Li2SiF6 (P-31m)

This crystal was built from Ag2TiF6 (P-31m; itself a constructed crystal) by replacing Ag by Li, then replacing Ti by Si.

Structure relaxed by r2SCAN in our DFT code. Also run on that structure: the hybrid HSE06 (VASP). Relaxed separately: PBEsol (our DFT code).

Computing times, on virtual CPUs of a shared AMD EPYC server
Method | k-points | One run
r2SCAN (our DFT code) | 6×6×6 | 20 s on 1 CPU
PBEsol (our DFT code) | 6×6×6 | 12 s on 1 CPU
TM (VASP) | 6×6×6 | not given
SCAN (VASP) | 6×6×6 | not given
HSE06 (VASP) | 3×3×3 | not given
M05-2X (VASP) | 3×3×3 | not given
RPA@r2SCAN (VASP) | n/a | not given
HSE06+BSE (VASP) | 4×4×4 | not given
One run is the wall time to compute the 9-atom cell from scratch, at fixed geometry with those k-points, plus any analysis of its bands, orbitals and charges, which differs between methods. The time of a method with +BSE in its name includes its semilocal bands and screening, but not the run whose gap it borrows. The RPA's time for a cell covers about twenty starts of its program, on the primitive cell and several k-meshes, which count as one run.

The crystal is trigonal (P-31m). Its primitive cell in extended XYZ format, in Å:
9
Lattice="4.6978 0 0 -2.3489 4.0684 0 0 0 4.2392" pbc="T T T"
F 1.39 0 1.141
F 3.308 0 3.098
F -0.695 1.203 1.141
F -1.654 2.865 3.098
F 1.654 2.865 1.141
F 0.695 1.203 3.098
Si 0 0 2.12
Li 0 2.712 0
Li 2.349 1.356 0

Li has 6 F at 2.02 Å; Si has 6 F at 1.70 Å.

Property | r2SCAN | HSE06 | PBEsol
Band gap (eV) | 9.75 | 11.20 | 8.41
Formation energy (eV/atom) | −3.355 | n/a | −3.132
Volume per atom (Å³) | 9.00 | n/a | 9.18
Mean static permittivity | 6.8 | n/a | 7.7
Bulk modulus (GPa) | n/a | n/a | 65
Harmonic-mean electron mass (m_e) | 0.687 | n/a | 0.696

In r2SCAN the gap is indirect; the valence edge is mainly F p. M05-2X typically makes a semiconductor's gap 2.1 eV too wide. The hybrid M05-2X in the program VASP disagrees on the band gap, giving 15.44 eV. Excitons were added by the Bethe-Salpeter equation (HSE06+BSE, in VASP), on PBEsol bands moved rigidly to the gap of HSE06. In tests, such excitons' binding energies lay up to 35% above those of published calculations. The ions are held still. In a polar crystal their screening weakens the real binding, at times severalfold if it is well under 1 eV. The equation's k-mesh and limited bands can put its refractive index 5% off, or 10% near the absorption edge. HSE06's gap is often 1 to 3 eV too narrow in a wide-gap crystal, and about 1 eV in a thin film, which puts the excitons too low by as much, and an index up to 15% too high. In HSE06+BSE, the lowest direct exciton's binding energy is 2.48 eV, the lowest bright exciton's energy is 9.20 eV and the mean refractive index at 589 nm is 1.47. The binding energy counts from the smallest direct gap, and that exciton is dark or weak.

At 0 K, r2SCAN finds no imaginary vibration at the zone centre. The RPA's numerical error is about 5 meV per atom in a crystal with a clear gap and 15 in one without, or at times three times that, so it doesn't resolve smaller differences. In RPA@r2SCAN (VASP), at the r2SCAN geometry, this crystal's formation energy from the elements is −3.312 eV/atom.